Relaxed structures: FrYSe2

A uniaxial stress strained FrYSe2 along [11-20]. Positive strain is tensile. Indices refer to the conventional cell of the ordered crystal (R-3m). The atoms and the rest of the lattice relaxed, so that the only stress is the imposed one.

FrYSe2 (R-3m), relaxed in HSE06 (our DFT code):
{"group": "R-3m", "cell": {"a": 4.261, "c": 25.449}, "sites": [["Fr", "3a", 0, 0, 0], ["Se", "6c", 0, 0, 0.2271], ["Y", "3b", 0, 0, 0.5]]}

FrYSe2 (R-3m), relaxed in r2SCAN+SOC (our DFT code):
{"group": "R-3m", "cell": {"a": 4.257, "c": 25.543}, "sites": [["Fr", "3a", 0, 0, 0], ["Se", "6c", 0, 0, 0.2271], ["Y", "3b", 0, 0, 0.5]]}

FrYSe2 (R-3m), relaxed in mBEEF (VASP):
{"group": "R-3m", "cell": {"a": 4.293, "c": 25.567}, "sites": [["Fr", "3a", 0, 0, 0], ["Se", "6c", 0, 0, 0.2267], ["Y", "3b", 0, 0, 0.5]]}

FrYSe2 (R-3m), -1.6% uniaxial strain along [11-20], relaxed in HSE06 (our DFT code):
{"group": "C2/m", "cell": {"a": 7.412, "b": 4.193, "c": 8.844, "beta": 105.8}, "sites": [["Fr", "2a", 0, 0, 0], ["Se", "4i", 0.227, 0, 0.682], ["Y", "2d", 0, 0.5, 0.5]]}

FrYSe2 (R-3m), -1.6% uniaxial strain along [11-20], relaxed in PBEsol (our DFT code):
{"group": "C2/m", "cell": {"a": 7.305, "b": 4.132, "c": 8.735, "beta": 105.75}, "sites": [["Fr", "2a", 0, 0, 0], ["Se", "4i", 0.228, 0, 0.6843], ["Y", "2d", 0, 0.5, 0.5]]}

FrYSe2 (R-3m), -1.6% uniaxial strain along [11-20], relaxed in r2SCAN (our DFT code):
{"group": "C2/m", "cell": {"a": 7.408, "b": 4.191, "c": 8.879, "beta": 105.7}, "sites": [["Fr", "2a", 0, 0, 0], ["Se", "4i", 0.227, 0, 0.6818], ["Y", "2d", 0, 0.5, 0.5]]}

FrYSe2 (R-3m), -1.6% uniaxial strain along [11-20], relaxed in r2SCAN+SOC (our DFT code):
{"group": "C2/m", "cell": {"a": 7.406, "b": 4.189, "c": 8.874, "beta": 105.72}, "sites": [["Fr", "2a", 0, 0, 0], ["Se", "4i", 0.2271, 0, 0.682], ["Y", "2d", 0, 0.5, 0.5]]}

FrYSe2 (R-3m), -1.6% uniaxial strain along [11-20], relaxed in mBEEF (VASP):
{"group": "C2/m", "cell": {"a": 7.469, "b": 4.225, "c": 8.889, "beta": 105.86}, "sites": [["Fr", "2a", 0, 0, 0], ["Se", "4i", 0.2265, 0, 0.6806], ["Y", "2d", 0, 0.5, 0.5]]}

FrYSe2 (R-3m), -0.8% uniaxial strain along [11-20], relaxed in HSE06 (our DFT code):
{"group": "C2/m", "cell": {"a": 7.398, "b": 4.227, "c": 8.837, "beta": 105.97}, "sites": [["Fr", "2a", 0, 0, 0], ["Se", "4i", 0.2271, 0, 0.6816], ["Y", "2d", 0, 0.5, 0.5]]}

FrYSe2 (R-3m), -0.8% uniaxial strain along [11-20], relaxed in PBEsol (our DFT code):
{"group": "C2/m", "cell": {"a": 7.288, "b": 4.166, "c": 8.729, "beta": 105.96}, "sites": [["Fr", "2a", 0, 0, 0], ["Se", "4i", 0.2279, 0, 0.684], ["Y", "2d", 0, 0.5, 0.5]]}

FrYSe2 (R-3m), -0.8% uniaxial strain along [11-20], relaxed in r2SCAN (our DFT code):
{"group": "C2/m", "cell": {"a": 7.39, "b": 4.225, "c": 8.874, "beta": 105.91}, "sites": [["Fr", "2a", 0, 0, 0], ["Se", "4i", 0.2269, 0, 0.6815], ["Y", "2d", 0, 0.5, 0.5]]}

FrYSe2 (R-3m), -0.8% uniaxial strain along [11-20], relaxed in r2SCAN+SOC (our DFT code):
{"group": "C2/m", "cell": {"a": 7.389, "b": 4.223, "c": 8.868, "beta": 105.91}, "sites": [["Fr", "2a", 0, 0, 0], ["Se", "4i", 0.2271, 0, 0.6817], ["Y", "2d", 0, 0.5, 0.5]]}

FrYSe2 (R-3m), -0.8% uniaxial strain along [11-20], relaxed in mBEEF (VASP):
{"group": "C2/m", "cell": {"a": 7.455, "b": 4.259, "c": 8.881, "beta": 106.03}, "sites": [["Fr", "2a", 0, 0, 0], ["Se", "4i", 0.2266, 0, 0.6803], ["Y", "2d", 0, 0.5, 0.5]]}

FrYSe2 (R-3m), +0.8% uniaxial strain along [11-20], relaxed in HSE06 (our DFT code):
{"group": "C2/m", "cell": {"a": 7.366, "b": 4.295, "c": 8.825, "beta": 106.34}, "sites": [["Fr", "2a", 0, 0, 0], ["Se", "4i", 0.2272, 0, 0.681], ["Y", "2d", 0, 0.5, 0.5]]}

FrYSe2 (R-3m), +0.8% uniaxial strain along [11-20], relaxed in PBEsol (our DFT code):
{"group": "C2/m", "cell": {"a": 7.258, "b": 4.233, "c": 8.715, "beta": 106.32}, "sites": [["Fr", "2a", 0, 0, 0], ["Se", "4i", 0.2278, 0, 0.6834], ["Y", "2d", 0, 0.5, 0.5]]}

FrYSe2 (R-3m), +0.8% uniaxial strain along [11-20], relaxed in r2SCAN (our DFT code):
{"group": "C2/m", "cell": {"a": 7.357, "b": 4.293, "c": 8.862, "beta": 106.28}, "sites": [["Fr", "2a", 0, 0, 0], ["Se", "4i", 0.2269, 0, 0.681], ["Y", "2d", 0, 0.5, 0.5]]}

FrYSe2 (R-3m), +0.8% uniaxial strain along [11-20], relaxed in r2SCAN+SOC (our DFT code):
{"group": "C2/m", "cell": {"a": 7.356, "b": 4.291, "c": 8.856, "beta": 106.29}, "sites": [["Fr", "2a", 0, 0, 0], ["Se", "4i", 0.2272, 0, 0.6812], ["Y", "2d", 0, 0.5, 0.5]]}

FrYSe2 (R-3m), +0.8% uniaxial strain along [11-20], relaxed in mBEEF (VASP):
{"group": "C2/m", "cell": {"a": 7.421, "b": 4.328, "c": 8.868, "beta": 106.38}, "sites": [["Fr", "2a", 0, 0, 0], ["Se", "4i", 0.2268, 0, 0.6798], ["Y", "2d", 0, 0.5, 0.5]]}

FrYSe2 (R-3m), +1.6% uniaxial strain along [11-20], relaxed in HSE06 (our DFT code):
{"group": "C2/m", "cell": {"a": 7.348, "b": 4.329, "c": 8.82, "beta": 106.54}, "sites": [["Fr", "2a", 0, 0, 0], ["Se", "4i", 0.2272, 0, 0.6808], ["Y", "2d", 0, 0.5, 0.5]]}

FrYSe2 (R-3m), +1.6% uniaxial strain along [11-20], relaxed in PBEsol (our DFT code):
{"group": "C2/m", "cell": {"a": 7.24, "b": 4.266, "c": 8.709, "beta": 106.53}, "sites": [["Fr", "2a", 0, 0, 0], ["Se", "4i", 0.2278, 0, 0.6831], ["Y", "2d", 0, 0.5, 0.5]]}

FrYSe2 (R-3m), +1.6% uniaxial strain along [11-20], relaxed in r2SCAN (our DFT code):
{"group": "C2/m", "cell": {"a": 7.343, "b": 4.327, "c": 8.855, "beta": 106.46}, "sites": [["Fr", "2a", 0, 0, 0], ["Se", "4i", 0.2272, 0, 0.6807], ["Y", "2d", 0, 0.5, 0.5]]}

FrYSe2 (R-3m), +1.6% uniaxial strain along [11-20], relaxed in r2SCAN+SOC (our DFT code):
{"group": "C2/m", "cell": {"a": 7.341, "b": 4.325, "c": 8.85, "beta": 106.48}, "sites": [["Fr", "2a", 0, 0, 0], ["Se", "4i", 0.2273, 0, 0.6809], ["Y", "2d", 0, 0.5, 0.5]]}

FrYSe2 (R-3m), +1.6% uniaxial strain along [11-20], relaxed in mBEEF (VASP):
{"group": "C2/m", "cell": {"a": 7.403, "b": 4.362, "c": 8.863, "beta": 106.56}, "sites": [["Fr", "2a", 0, 0, 0], ["Se", "4i", 0.227, 0, 0.6795], ["Y", "2d", 0, 0.5, 0.5]]}

FrYSe2 (R-3m), +1.6% uniaxial strain along [11-20], other dimensions held, relaxed in HSE06 (our DFT code):
{"group": "C2/m", "cell": {"a": 7.38, "b": 4.329, "c": 8.832, "beta": 106.17}, "sites": [["Fr", "2a", 0, 0, 0], ["Se", "4i", 0.2262, 0, 0.6802], ["Y", "2d", 0, 0.5, 0.5]]}

FrYSe2 (R-3m), +1.6% uniaxial strain along [11-20], other dimensions held, relaxed in PBEsol (our DFT code):
{"group": "C2/m", "cell": {"a": 7.273, "b": 4.266, "c": 8.722, "beta": 106.14}, "sites": [["Fr", "2a", 0, 0, 0], ["Se", "4i", 0.2268, 0, 0.6825], ["Y", "2d", 0, 0.5, 0.5]]}

FrYSe2 (R-3m), +1.6% uniaxial strain along [11-20], other dimensions held, relaxed in r2SCAN (our DFT code):
{"group": "C2/m", "cell": {"a": 7.376, "b": 4.327, "c": 8.868, "beta": 106.1}, "sites": [["Fr", "2a", 0, 0, 0], ["Se", "4i", 0.2262, 0, 0.6801], ["Y", "2d", 0, 0.5, 0.5]]}

FrYSe2 (R-3m), +1.6% uniaxial strain along [11-20], other dimensions held, relaxed in r2SCAN+SOC (our DFT code):
{"group": "C2/m", "cell": {"a": 7.373, "b": 4.325, "c": 8.862, "beta": 106.1}, "sites": [["Fr", "2a", 0, 0, 0], ["Se", "4i", 0.2263, 0, 0.6804], ["Y", "2d", 0, 0.5, 0.5]]}

FrYSe2 (R-3m), +1.6% uniaxial strain along [11-20], other dimensions held, relaxed in mBEEF (VASP):
{"group": "C2/m", "cell": {"a": 7.436, "b": 4.362, "c": 8.876, "beta": 106.22}, "sites": [["Fr", "2a", 0, 0, 0], ["Se", "4i", 0.226, 0, 0.6789], ["Y", "2d", 0, 0.5, 0.5]]}
